Relaxed point defects in AgMg2GaS4 (Pmn21)

Each is one defect in a periodic cell, named by the atoms that it adds and removes. Nearby atoms may have rearranged, and its site needn't be the most stable one. Unless it was free, the lattice is the bulk crystal's, which may come from another functional.

Mg in place of one S atom (Ag8Ga8Mg17S31, charge -2), loosely relaxed in r2SCAN:
64
Lattice="8.083 6.7664 -6.4902 8.083 -6.7664 -6.4902 -8.083 6.7664 -6.4902" pbc="T T T"
S 8 5.444 -17.194
Mg 5.993 4.373 -16.233
Mg 10.007 4.472 -16.212
Ga 4.514 7.863 -16.182
S 4.153 1.219 -13.993
S 12.096 1.322 -13.932
S 6.219 4.452 -13.769
S 9.944 4.521 -13.769
S 1.894 11.425 -13.776
S 8.108 0.892 -13.69
S 1.877 4.358 -13.663
S 3.852 7.96 -13.687
Mg 2.143 2.069 -12.991
Mg 6.152 2.141 -12.99
Ga 8.058 5.507 -12.972
Mg 10.05 2.192 -12.919
Ag 4.018 5.555 -12.918
Mg 1.96 9.129 -12.912
Mg 0.173 4.371 -11.937
S -1.335 2.882 -10.913
S 8.103 5.407 -10.689
S 8.051 -1.333 -10.619
S 5.83 2.232 -10.564
S 10.384 2.205 -10.556
S -2.058 8.806 -10.577
S 2.14 2.32 -10.502
S 3.889 -0.967 -10.411
S 1.994 8.878 -10.438
S 12.018 -1.337 -10.268
S 4.021 5.737 -10.329
Ag 0.27 6.613 -10.227
Ag 8.153 1.18 -10.085
Mg 5.933 -2.189 -9.814
Mg 10.175 4.444 -9.756
Ag -0.087 1.025 -9.684
Ga 3.972 1.225 -9.72
Mg 6.046 4.537 -9.733
Ga 3.969 7.929 -9.731
Mg 10.023 -2.414 -9.609
Mg -1.729 4.825 -9.571
Mg 1.983 4.654 -9.464
S 7.935 1.751 -7.568
S 6.194 -2.097 -7.46
S 3.995 1.287 -7.433
S 6.092 4.786 -7.295
S 8.111 -5.751 -7.189
S -1.853 4.433 -7.169
S -0.09 0.925 -7.138
S 1.897 4.443 -7.067
Mg 6.069 -4.401 -6.668
Ga 7.775 -0.178 -6.473
Mg -2.168 2.09 -6.454
Mg 5.884 2.514 -6.491
Ga 8.058 5.621 -6.505
Ag -3.97 5.661 -6.451
Ag 4.071 -1.17 -6.444
Mg 1.932 2.103 -6.438
Ga 0.011 5.53 -6.398
Ag 3.948 5.839 -6.222
S 2.14 2.055 -4.016
S -2.236 2.221 -4.003
S 4.149 -1.077 -3.886
Ga 4.09 1.111 -3.306
Ag -0.087 1.005 -3.233

Mg in place of one S atom (Ag8Ga8Mg17S31, charge -4), relaxed in r2SCAN:
64
Lattice="8.083 6.7664 -6.4902 8.083 -6.7664 -6.4902 -8.083 6.7664 -6.4902" pbc="T T T"
Mg 10.053 4.833 -16.32
Mg 6.046 4.557 -16.235
Ga 4.082 8.065 -16.228
S 12.187 1.308 -13.94
S 4.101 8.234 -13.937
S 1.959 11.339 -13.916
S 3.845 1.349 -13.799
S 1.837 4.536 -13.815
S 9.961 4.566 -13.829
S 6.186 4.685 -13.809
S 7.916 1.258 -13.649
Mg 10.048 2.209 -13.095
Ag 3.918 5.8 -13.092
Mg 5.907 2.356 -12.968
Ga 8.112 5.613 -13.007
Mg 2.037 9.111 -12.886
Mg 1.871 2.187 -12.401
S -0.11 11.09 -11.223
Ag 0.296 0.086 -10.894
S 0.045 5.668 -10.757
S 8.116 5.446 -10.72
S 5.858 2.249 -10.569
S 10.271 2.221 -10.616
S 7.997 -1.219 -10.514
S -2.124 2.324 -10.469
S 4.12 5.871 -10.541
S 2.298 9.092 -10.453
S 4.12 -1.078 -10.447
S 12.18 -0.902 -10.414
Mg 2.159 4.367 -10.425
S -2.282 8.973 -10.33
Mg 6.017 4.504 -9.852
Mg 10.086 -2.083 -9.753
Mg 10.168 4.509 -9.833
Ag 8.02 1.213 -9.737
Ga 3.737 1.272 -9.697
Mg -1.882 4.651 -9.655
Ag 0.092 7.967 -9.657
Ga 4.126 7.993 -9.745
Mg 6.027 -2.216 -9.642
Ga -4.147 7.97 -9.577
Mg 1.175 1.821 -9.344
S 1.821 3.802 -8.112
S 6.048 4.582 -7.454
S 8.094 -5.846 -7.199
S 6.231 -2.268 -7.202
S 8.17 1.096 -7.156
S 4.412 1.184 -7.217
S -1.563 4.669 -7.244
S 0.13 1.045 -7.016
Ga 8.018 5.412 -6.799
Ga 8.099 -1.107 -6.537
Mg 2.36 2.138 -6.472
Mg -1.876 2.385 -6.501
Ag -3.75 5.695 -6.478
Mg 6.145 -4.577 -6.416
Ag 4.018 -1.131 -6.37
Ga 0.507 5.805 -6.375
Ag 3.012 5.96 -6.372
Mg 6.25 2.398 -6.278
S -2.083 2.26 -4.042
S 2.174 2.326 -4.029
S 4.09 -0.984 -3.801
Ag 0.053 1.089 -3.28

Mg in place of one S atom (Ag8Ga8Mg17S31, charge +3, atomic moments summing to 0.6 μB), loosely relaxed in r2SCAN:
64
Lattice="8.083 6.7664 -6.4902 8.083 -6.7664 -6.4902 -8.083 6.7664 -6.4902" pbc="T T T"
S 8.131 5.488 -17.157
Mg 6.087 4.574 -16.225
Mg 10.16 4.614 -16.127
S 12.074 1.202 -14.009
S 3.998 8.302 -14.011
S 4 1.374 -13.884
S 1.947 4.483 -13.8
S 1.894 11.375 -13.751
S 8.234 0.845 -13.735
S 6.154 4.447 -13.745
S 9.953 4.516 -13.696
Mg 6.276 2.022 -13.064
Ag 4.407 6.151 -13.012
Mg 10.116 2.201 -12.938
Ga 0.022 5.501 -12.93
Ga 8.07 5.52 -12.933
Mg 1.984 9.088 -12.92
Ga -0.009 12.291 -12.95
Mg 3.83 3.589 -12.446
S 5.302 2.541 -10.842
S 8.091 -1.339 -10.65
S 0.065 5.242 -10.677
S 8.043 5.383 -10.674
S -2.354 2.331 -10.586
S 10.018 2.15 -10.482
S 4.022 5.825 -10.502
S 2.13 9.046 -10.485
S 4.104 -1.021 -10.372
S 12.197 -0.928 -10.41
S -2.107 8.986 -10.405
Mg 10.213 -2.125 -9.842
Ga 11.983 1.253 -9.785
Ag 0.04 7.684 -9.83
Ga 4.048 8.061 -9.802
Mg 6.057 -2.297 -9.729
Mg 10.093 4.495 -9.708
Mg -2.053 4.581 -9.686
Ga -3.976 7.935 -9.722
Ag -0.639 0.865 -9.597
Mg 6.004 4.57 -9.646
Ag 7.858 0.902 -9.5
Ga 5.149 0.738 -9.345
Mg 1.978 5.52 -9.26
Mg 9.799 -4.668 -7.881
S 4.1 1.289 -7.376
S 6.246 -2.253 -7.279
S -1.868 4.597 -7.259
S -0.036 0.92 -7.169
S 6.242 4.415 -7.233
S 7.914 -5.837 -7.116
S 1.909 4.422 -7.147
S 8.134 0.938 -7
Mg -1.979 2.282 -6.558
Mg 5.963 -4.549 -6.51
Mg 1.997 2.069 -6.473
Ag 4.122 5.616 -6.471
Ag 4.081 -1.075 -6.42
Ga 0.031 5.482 -6.417
Ag -4.035 5.703 -6.396
Mg 6.094 2.141 -6.345
S -2.158 2.219 -4.117
S 4.02 -0.991 -3.862
S 2.137 2.203 -3.904
Ag -0.272 0.875 -3.162

Mg in place of one S atom (Ag8Ga8Mg17S31, charge +1, atomic moments summing to 0.5 μB), loosely relaxed in r2SCAN:
64
Lattice="8.083 6.7664 -6.4902 8.083 -6.7664 -6.4902 -8.083 6.7664 -6.4902" pbc="T T T"
S 8.012 5.564 -17.165
Mg 10.068 4.566 -16.28
Mg 6.03 4.527 -16.223
S 3.95 1.254 -14.011
S 12.11 1.433 -14.049
S 4.086 7.952 -13.999
S 9.94 4.491 -13.86
S 6.122 4.37 -13.832
S 1.779 11.261 -13.84
S 8.042 0.934 -13.69
S 1.842 4.376 -13.725
Ga 7.997 5.718 -13.35
Mg 2.068 8.952 -13.064
Mg 6.004 2.111 -12.979
Mg 10.027 2.225 -13.036
Ag 4.028 5.569 -12.98
Mg 1.917 2.065 -12.891
S 8.028 5.504 -10.921
S -2.379 9.047 -10.765
S 8.023 -1.311 -10.711
S -0.064 5.444 -10.705
S 10.245 2.211 -10.581
S 2.123 9.022 -10.622
S 12.026 -1.106 -10.505
S -2.091 2.079 -10.451
S 5.808 2.25 -10.512
S 4.008 -0.947 -10.396
S 1.955 2.13 -10.409
S 3.97 5.771 -10.412
Ga 4.008 7.983 -9.853
Mg 5.985 -2.255 -9.765
Ag 8.021 1.115 -9.846
Ga 12.1 1.158 -9.785
Mg -2.09 4.469 -9.754
Mg 6.043 4.61 -9.827
Mg 9.988 4.563 -9.83
Mg 9.976 -2.268 -9.657
Ga 3.92 1.233 -9.721
Mg 1.984 4.496 -9.74
Ag 0.086 7.786 -9.731
Ag -0.234 0.882 -8.68
S 3.878 1.39 -7.381
S 6.169 -2.257 -7.292
S 8.21 0.85 -7.276
S 6.116 4.418 -7.293
S -1.939 4.572 -7.311
S 8.007 -5.854 -7.24
S 1.901 4.462 -7.231
Mg 1.382 1.978 -6.778
Mg 6.208 1.978 -6.724
Mg -1.877 2.19 -6.689
Ag 4.104 5.932 -6.632
Ga 8.074 -1.297 -6.5
Ag 3.969 -1.099 -6.529
Ga -0.037 5.524 -6.498
Ga 8.011 5.522 -6.465
Ag -4.146 5.658 -6.466
Mg 6.077 -4.571 -6.45
Mg 3.831 3.423 -5.664
S -2.222 2.238 -4.206
S 2.124 2.24 -4.249
S 3.985 -1.048 -3.962
Ag -0.196 0.979 -3.285
Ga 3.939 1.108 -3.295

Mg in place of one S atom (Ag8Ga8Mg17S31, charge -3, atomic moments summing to 0.4 μB), loosely relaxed in r2SCAN:
64
Lattice="8.083 6.7664 -6.4902 8.083 -6.7664 -6.4902 -8.083 6.7664 -6.4902" pbc="T T T"
S 8.046 5.439 -17.168
Mg 10.112 4.474 -16.252
Mg 5.961 4.598 -16.171
S 4.077 8.117 -14.164
S 4.022 1.227 -13.905
S 12.144 1.265 -13.916
S 8.073 0.889 -13.807
S 1.998 4.425 -13.766
S 9.976 4.503 -13.788
S 6.213 4.49 -13.729
S 1.82 11.203 -13.735
Mg 6.114 2.133 -13.028
Mg 10.041 2.139 -13.028
Mg 1.958 2.174 -12.962
Ga 8.101 5.517 -12.987
Ag 3.995 5.859 -12.98
Mg 2.075 8.838 -12.987
Mg 0.075 5.151 -12.518
S -0.637 3.225 -10.859
S 8.073 -1.332 -10.664
S 8.106 5.463 -10.702
S 6.065 2.138 -10.56
S 2.383 2.229 -10.574
S 10.126 2.155 -10.61
S 2.137 8.905 -10.504
S -2.335 9.074 -10.507
S 4.049 -1.059 -10.423
S 12.06 -1.069 -10.418
S 4.071 5.704 -10.408
Ga 12.421 1.355 -10.246
Ag 0.349 6.788 -10.03
Ga 4.157 1.149 -9.798
Mg 6.068 4.483 -9.811
Mg 1.845 4.556 -9.8
Mg 6.041 -2.322 -9.717
Mg 10.108 -2.27 -9.681
Ag 0.159 1.059 -9.748
Mg 10.05 4.375 -9.704
Ga 4.025 7.879 -9.71
Mg -1.675 4.945 -9.595
Ag 8.158 1.002 -9.467
S 4.022 1.298 -7.537
S 6.18 4.543 -7.351
S 6.168 -2.4 -7.347
S 1.853 4.435 -7.278
S -0.008 0.925 -7.198
S -1.855 4.487 -7.209
S 8.007 -5.831 -7.108
S 8.088 0.928 -6.962
Mg 6.055 2.269 -6.579
Ag 4.097 -1.167 -6.457
Mg -2.063 2.13 -6.543
Mg 2 2.149 -6.5
Ga 0.029 5.534 -6.451
Ga 8.053 5.529 -6.491
Ag -4.081 5.587 -6.504
Ag 3.982 5.65 -6.444
Mg 6.019 -4.52 -6.106
Ga 6.184 0.004 -5.147
S -2.21 2.157 -4.099
S 2.059 2.148 -4.034
S 3.981 -1.09 -3.7
Ga 3.926 1.166 -3.198
Ag -0.105 1.057 -3.144

Mg in place of one Ag atom (Ag7Ga8Mg17S32, charge +1), loosely relaxed in r2SCAN:
64
Lattice="8.083 6.7664 -6.4902 8.083 -6.7664 -6.4902 -8.083 6.7664 -6.4902" pbc="T T T"
S 8.083 5.546 -17.151
Mg 6.028 4.517 -16.229
Mg 10.138 4.516 -16.228
Ga 4.041 7.941 -16.221
S 4.043 1.287 -13.963
S 12.122 1.287 -13.964
S 4.055 8.054 -13.953
S 1.875 4.532 -13.79
S 6.207 4.522 -13.787
S 9.958 4.522 -13.786
S 1.862 11.296 -13.766
S 8.083 0.981 -13.664
Mg 2.023 2.226 -13.013
Mg 6.075 2.199 -12.988
Mg 10.09 2.199 -12.988
Ga 8.082 5.543 -13.015
Ag 4.039 5.67 -12.969
Mg 2.004 8.963 -13.002
S 8.082 -1.282 -10.716
S 0 5.457 -10.724
S 8.083 5.502 -10.735
S -2.165 8.99 -10.551
S 2.165 8.99 -10.552
S -2.096 2.204 -10.511
S 2.096 2.203 -10.512
S 5.877 2.249 -10.537
S 10.289 2.249 -10.537
S 4.03 -0.987 -10.43
S 12.135 -0.987 -10.43
S 4.049 5.778 -10.419
Mg 6.052 -2.205 -9.751
Mg 10.114 -2.205 -9.752
Mg 0 1.08 -9.8
Ag 8.084 1.11 -9.755
Ga 4.044 7.962 -9.757
Ga 4.042 1.174 -9.731
Mg -2.038 4.586 -9.743
Mg 2.038 4.585 -9.742
Mg 6.06 4.566 -9.736
Mg 10.107 4.567 -9.736
Ag 0 7.838 -9.726
S 4.028 1.289 -7.463
S 6.207 -2.235 -7.3
S 0.001 0.976 -7.31
S -1.863 4.518 -7.302
S 1.863 4.519 -7.301
S 6.221 4.528 -7.276
S 8.083 0.978 -7.194
S 8.082 -5.77 -7.128
Mg 6.058 -4.54 -6.522
Ga 8.083 -1.198 -6.517
Ag 4.043 -1.096 -6.481
Mg -2.006 2.218 -6.492
Mg 2.007 2.219 -6.492
Mg 6.08 2.196 -6.511
Ga 0 5.57 -6.503
Ga 8.083 5.575 -6.507
Ag -4.032 5.669 -6.499
Ag 4.034 5.669 -6.5
S -2.162 2.237 -4.05
S 2.162 2.238 -4.05
S 4.034 -0.987 -3.93
Ga 4.038 1.196 -3.266
Ag 0 1.104 -3.207

Ga in place of one S atom (Ag8Ga9Mg16S31, charge +1), relaxed in r2SCAN:
64
Lattice="8.083 6.7664 -6.4902 8.083 -6.7664 -6.4902 -8.083 6.7664 -6.4902" pbc="T T T"
S 8.126 5.447 -17.234
Mg 6.07 4.528 -16.203
Mg 10.147 4.485 -16.194
Mg 1.852 2.174 -14.18
S 12.084 1.262 -13.957
S 4.073 8.045 -13.966
S 4.08 1.269 -13.928
S 1.93 4.55 -13.81
S 6.253 4.526 -13.767
S 9.972 4.49 -13.759
S 1.89 11.293 -13.781
S 8.046 0.97 -13.659
Mg 10.058 2.169 -12.974
Ga 0.042 5.518 -12.971
Ga 8.124 5.554 -12.981
Ag 4.106 5.681 -12.95
Mg 2.036 8.955 -12.992
Mg 6.085 2.235 -12.882
Ga 2.107 0.809 -11.375
S 8.048 -1.291 -10.697
S 0.161 5.28 -10.69
S 8.171 5.505 -10.705
S -2.166 2.272 -10.56
S 12.202 -0.963 -10.452
S 10.257 2.219 -10.525
S -2.068 8.978 -10.487
S 2.143 8.965 -10.543
S 5.949 2.259 -10.448
S 4.099 5.759 -10.407
S 3.88 -0.741 -10.288
Mg 10.147 -2.04 -9.767
Ga 12.14 1.209 -9.752
Mg 6.141 4.568 -9.751
Mg 5.941 -2.052 -9.749
Ag 8.091 1.09 -9.68
Mg 2.212 4.37 -9.672
Mg 10.186 4.538 -9.744
Mg -1.96 4.572 -9.71
Ag 0.057 7.673 -9.725
Ga -3.902 7.917 -9.722
Ga 4.009 7.944 -9.743
Ag -0.314 0.894 -9.596
Ga 3.818 1.851 -9.516
S 7.921 -5.855 -7.291
S 6.243 -2.241 -7.311
S 4.043 1.296 -7.259
S -1.914 4.55 -7.26
S 6.199 4.458 -7.29
S 1.839 4.475 -7.237
S 8.121 0.936 -7.123
S 0.045 0.997 -7.13
Ga 8.052 5.508 -6.572
Mg 6.011 -4.538 -6.527
Ag 4.064 -1.152 -6.498
Mg -2.005 2.227 -6.488
Ga -0.025 5.572 -6.484
Ag 4.035 5.636 -6.528
Mg 6.121 2.159 -6.446
Mg 2.03 2.214 -6.317
Ag -4.063 5.67 -6.326
S -2.289 2.366 -4.055
S 4.11 -0.999 -3.929
S 2.195 2.261 -3.81
Ag -0.219 1.11 -3.385

Ga in place of one S atom (Ag8Ga9Mg16S31, charge +3), relaxed in r2SCAN:
64
Lattice="8.083 6.7664 -6.4902 8.083 -6.7664 -6.4902 -8.083 6.7664 -6.4902" pbc="T T T"
S 8.123 5.522 -17.201
Mg 10.098 4.496 -16.231
Mg 6.076 4.594 -16.244
S 12.009 1.175 -14.067
Mg 1.899 2.133 -14.087
S 4.098 1.187 -13.956
S 4.052 7.971 -13.966
S 8.21 0.848 -13.791
S 1.933 4.509 -13.792
S 6.239 4.478 -13.804
S 9.974 4.496 -13.801
S 1.864 11.231 -13.776
Mg 6.146 2.149 -13.093
Ga 0.047 5.453 -12.969
Ga 8.101 5.511 -13.006
Mg 2.012 8.901 -13.034
Mg 10.097 2.234 -12.935
Ag 4.113 5.609 -12.929
S 8.088 -1.277 -10.727
S 8.071 5.394 -10.735
S 5.899 2.248 -10.6
S -2.197 2.257 -10.574
S 0.158 5.331 -10.616
S 2.193 8.922 -10.556
S -2.178 9.039 -10.566
S 12.166 -0.965 -10.487
S 10.23 2.214 -10.512
S 4.059 -1.047 -10.449
S 3.969 5.794 -10.388
Ag -0.11 7.864 -9.907
Ga 4.211 8.005 -9.904
Ga 1.353 3.22 -9.807
Mg -2.056 4.576 -9.773
Mg 6.105 -2.24 -9.71
Mg 10.158 -2.072 -9.744
Ag -0.142 1.079 -9.7
Ag 8.057 1.108 -9.696
Ga 12.115 1.188 -9.746
Mg 10.119 4.538 -9.731
Mg 6.003 4.588 -9.728
Ga -3.953 7.904 -9.738
Ga 4.453 0.939 -9.578
Mg 2.048 6.384 -8.92
S 4.044 1.263 -7.43
S 1.809 4.4 -7.422
S 6.236 -2.321 -7.261
S 6.236 4.44 -7.302
S -1.899 4.484 -7.332
S 7.976 -5.861 -7.206
S 0.054 0.948 -7.176
S 8.085 0.867 -7.138
Mg -1.999 2.161 -6.59
Mg 5.985 -4.65 -6.526
Ag 4.067 -1.166 -6.515
Mg 6.127 2.155 -6.5
Ga -0.055 5.455 -6.489
Ga 8.09 5.509 -6.512
Ag -4.067 5.568 -6.521
Ag 4.116 5.592 -6.509
Mg 2.007 2.134 -6.35
S -2.055 2.271 -4.132
S 4.036 -0.993 -3.982
S 2.188 2.258 -3.876
Ag -0.016 0.957 -3.289

Ga in place of one S atom (Ag8Ga9Mg16S31, charge -1), relaxed in r2SCAN:
64
Lattice="8.083 6.7664 -6.4902 8.083 -6.7664 -6.4902 -8.083 6.7664 -6.4902" pbc="T T T"
S 8.211 5.743 -17.202
Mg 10.171 4.578 -16.286
Mg 6.189 4.679 -16.27
Ga 4.029 7.977 -16.212
S 4.081 1.246 -14.047
S 12.09 1.311 -13.952
S 1.884 4.556 -13.865
S 4.025 8.021 -13.93
S 6.2 4.524 -13.811
S 9.927 4.499 -13.82
S 1.905 11.302 -13.773
S 8.041 0.983 -13.607
Mg 1.877 2.125 -13.476
Mg 10.057 2.205 -12.972
Ga 8.069 5.519 -12.992
Ga 0.027 5.562 -13
Mg 1.998 8.976 -12.992
Ga 0.032 12.359 -12.989
Mg 6.021 2.222 -12.939
Ag 4.042 5.629 -12.891
Ga 1.988 1.921 -10.933
S 8.065 -1.33 -10.669
S 8.059 5.357 -10.719
S -0.042 5.645 -10.723
S -2.105 9.114 -10.562
S 5.91 2.222 -10.511
S 10.246 2.24 -10.522
S -2.203 2.252 -10.516
S 2.157 8.999 -10.547
S 4.179 -1.133 -10.364
S 12.188 -0.958 -10.402
S 3.888 5.642 -10.334
Mg 10.165 -2.177 -9.816
Ag 8.062 1.088 -9.763
Mg -2.016 4.587 -9.791
Ga -3.939 7.983 -9.812
Mg 6.096 -2.371 -9.686
Ga 3.941 1.153 -9.746
Mg 5.995 4.508 -9.705
Mg 10.136 4.565 -9.732
Ga 3.971 7.865 -9.739
Mg 1.749 4.423 -9.581
Ag -0.007 7.966 -9.647
Ag 0.126 2.141 -9.319
S 4.1 1.224 -7.39
S -1.83 4.495 -7.324
S 6.254 4.486 -7.252
S 6.253 -2.302 -7.248
S 8.108 0.968 -7.21
S 1.929 4.608 -7.139
S -0.012 0.972 -7.035
Mg 2.058 2.211 -6.56
Mg 6.079 -4.609 -6.467
Ag 4.035 -1.172 -6.52
Mg -2.041 2.199 -6.48
Mg 6.108 2.168 -6.503
Ag 4.158 5.728 -6.459
Ga -0.009 5.563 -6.448
Ag -3.998 5.689 -6.404
S -2.225 2.109 -4.054
S 2.235 2.253 -4.061
S 4.05 -0.976 -3.964
Ag 0.061 1.036 -3.493
S -0.175 0.887 -0.948

Ga in place of one S atom (Ag8Ga9Mg16S31, charge -3), loosely relaxed in r2SCAN:
64
Lattice="8.083 6.7664 -6.4902 8.083 -6.7664 -6.4902 -8.083 6.7664 -6.4902" pbc="T T T"
S 8.08 5.593 -17.137
Mg 6.066 4.531 -16.228
Mg 10.097 4.534 -16.227
S 1.925 4.673 -14.099
S 3.871 1.469 -13.91
S 12.29 1.471 -13.91
S 3.936 8.022 -13.9
S 8.079 0.959 -13.837
S 6.198 4.535 -13.768
S 9.963 4.535 -13.767
S 1.842 11.325 -13.743
Mg 6.056 2.168 -13.074
Mg 10.104 2.168 -13.077
Ga -0.002 5.642 -12.953
Ga 8.081 5.568 -13.014
Ag 3.92 5.612 -12.876
Mg 1.971 9.004 -12.879
Ga -0.004 12.433 -12.935
Mg 1.795 2.658 -12.743
Ga -0.006 4.351 -11.003
S 8.08 -1.23 -10.788
S 8.079 5.486 -10.719
S 5.995 2.214 -10.606
S 10.167 2.213 -10.609
S 12.148 -1.051 -10.479
S 4.013 -1.048 -10.479
S -2.437 2.269 -10.391
S 2.431 2.275 -10.391
S -2.164 8.953 -10.439
S 2.163 8.957 -10.439
S 4.177 5.825 -10.339
Mg 6.046 -2.263 -9.969
Mg 10.115 -2.263 -9.968
Ag -0.002 1.611 -9.898
Ag -0.02 6.627 -9.868
Ga 4.191 1.099 -9.711
Ag 8.082 1.108 -9.702
Ga 11.969 1.096 -9.71
Mg 6.105 4.495 -9.712
Mg 10.051 4.493 -9.712
Mg 2.125 4.669 -9.65
Ga 4.111 8.023 -9.695
Mg -2.138 4.661 -9.648
S 6.154 -2.095 -7.609
S 4.141 1.256 -7.41
S -0.002 0.971 -7.264
S 6.233 4.558 -7.252
S 8.081 1.134 -7.205
S -1.95 4.532 -7.174
S 1.946 4.534 -7.176
S 8.081 -5.682 -7.086
Mg -2.043 2.158 -6.6
Mg 2.038 2.161 -6.6
Ga -0.002 5.576 -6.572
Ag -4.108 5.863 -6.542
Ag 4.102 5.865 -6.54
Ag 4.16 -1.154 -6.386
Mg 6.107 2.237 -6.39
Mg 6.284 -4.108 -6.253
S -2.108 2.17 -4.149
S 2.106 2.171 -4.149
S 3.896 -0.944 -3.849
Ga 3.969 1.253 -3.205
Ag 0 1.076 -3.118

Ga in place of one S atom (Ag8Ga9Mg16S31, charge +2, atomic moments summing to 0.6 μB), loosely relaxed in r2SCAN:
64
Lattice="8.083 6.7664 -6.4902 8.083 -6.7664 -6.4902 -8.083 6.7664 -6.4902" pbc="T T T"
S 8.102 5.503 -17.204
Mg 10.126 4.542 -16.25
Mg 6.076 4.549 -16.243
S 12.025 1.16 -14.064
Mg 1.943 2.129 -14.101
S 4.138 1.174 -13.961
S 4.061 7.986 -13.972
S 1.955 4.51 -13.811
S 6.258 4.461 -13.801
S 9.974 4.476 -13.8
S 1.887 11.248 -13.78
Mg 6.159 2.144 -13.012
Mg 10.1 2.206 -12.954
Ga 0.074 5.459 -12.958
Ga 8.114 5.503 -12.993
Mg 2.022 8.919 -13.028
Ag 4.126 5.611 -12.947
S 8.099 -1.301 -10.75
S 8.115 5.442 -10.717
S 5.902 2.239 -10.568
S -2.253 2.25 -10.615
S 0.251 5.24 -10.636
S 2.189 8.943 -10.553
S -2.149 9.008 -10.597
S 12.169 -0.983 -10.484
S 10.202 2.199 -10.52
S 3.966 -0.861 -10.39
S 4.048 5.834 -10.412
Ag -0.091 7.787 -9.936
Ga 4.209 8.044 -9.896
Mg 10.157 -2.098 -9.759
Ga 12.09 1.182 -9.756
Mg -1.973 4.547 -9.789
Mg 6.055 4.548 -9.768
Mg 6.007 -2.033 -9.715
Ag 8.018 1.08 -9.7
Ga 3.915 1.386 -9.729
Ga 1.509 2.891 -9.716
Mg 10.154 4.528 -9.738
Ga -3.91 7.872 -9.739
Ag -0.301 1.015 -9.63
Mg 2.069 6.273 -8.996
S 4.026 1.259 -7.405
S 1.842 4.347 -7.426
S 6.261 -2.299 -7.273
S 6.247 4.446 -7.32
S -1.901 4.49 -7.341
S 0.135 7.592 -7.325
S 8.009 -5.847 -7.176
S 0.044 0.949 -7.124
S 8.111 0.871 -7.138
Mg 5.996 -4.629 -6.563
Mg 6.103 2.134 -6.558
Ag 4.071 -1.144 -6.541
Mg -2.002 2.186 -6.549
Ga -0.032 5.433 -6.516
Ga 8.095 5.503 -6.516
Ag 4.098 5.556 -6.517
Ag -4.05 5.577 -6.403
Mg 2.055 2.089 -6.299
S -2.092 2.4 -4.092
S 4.088 -1.028 -3.983
S 2.203 2.224 -3.833
Ag -0.108 1.005 -3.258

Ga in place of one S atom (Ag8Ga9Mg16S31, charge -2, atomic moments summing to 0.5 μB), loosely relaxed in r2SCAN:
64
Lattice="8.083 6.7664 -6.4902 8.083 -6.7664 -6.4902 -8.083 6.7664 -6.4902" pbc="T T T"
S 8.08 5.546 -17.157
Mg 6.059 4.523 -16.236
Mg 10.102 4.523 -16.236
S 1.93 4.656 -14.027
S 3.924 1.431 -13.918
S 12.237 1.431 -13.92
S 3.968 8.05 -13.919
S 8.08 0.964 -13.814
S 6.205 4.54 -13.779
S 9.958 4.54 -13.779
S 1.85 11.326 -13.77
Mg 6.074 2.187 -13.059
Mg 10.087 2.186 -13.061
Ga 8.081 5.566 -13.003
Ga -0.003 12.399 -12.956
Mg 1.863 2.526 -12.854
Ag 3.977 5.636 -12.918
Mg 1.978 9.011 -12.908
Ga -0.003 4.381 -11.056
S 8.081 -1.219 -10.727
S 8.081 5.494 -10.711
S 5.943 2.235 -10.596
S 10.217 2.237 -10.599
S 4.007 -1.004 -10.457
S 12.153 -1.004 -10.456
S -2.14 8.947 -10.462
S 2.135 8.947 -10.462
S -2.34 2.293 -10.432
S 2.333 2.295 -10.432
S 4.092 5.814 -10.356
Mg 6.031 -2.232 -9.908
Mg 10.13 -2.232 -9.904
Ag -0.004 1.339 -9.859
Ag -0.007 6.677 -9.919
Ag 8.081 1.171 -9.756
Ga 4.125 1.152 -9.721
Ga 12.033 1.152 -9.721
Mg 6.07 4.532 -9.736
Mg 10.091 4.532 -9.736
Ga 4.073 8.011 -9.71
Mg -2.09 4.643 -9.547
Mg 2.082 4.645 -9.547
S 6.145 -2.113 -7.54
S 4.11 1.284 -7.428
S 8.08 1.152 -7.254
S 6.226 4.561 -7.279
S -0.002 0.969 -7.235
S 8.08 -5.719 -7.119
S -1.934 4.538 -7.12
S 1.929 4.539 -7.119
Mg -2.029 2.162 -6.551
Mg 2.024 2.163 -6.55
Ga 8.076 -1.072 -6.517
Ga -0.003 5.604 -6.502
Ag -4.119 5.833 -6.513
Ag 4.112 5.834 -6.513
Mg 6.215 -4.24 -6.364
Ag 4.102 -1.129 -6.427
Mg 6.1 2.246 -6.418
S -2.14 2.195 -4.113
S 2.135 2.195 -4.112
S 3.986 -0.951 -3.866
Ag -0.004 1.094 -3.161
Ga 4.005 1.246 -3.218
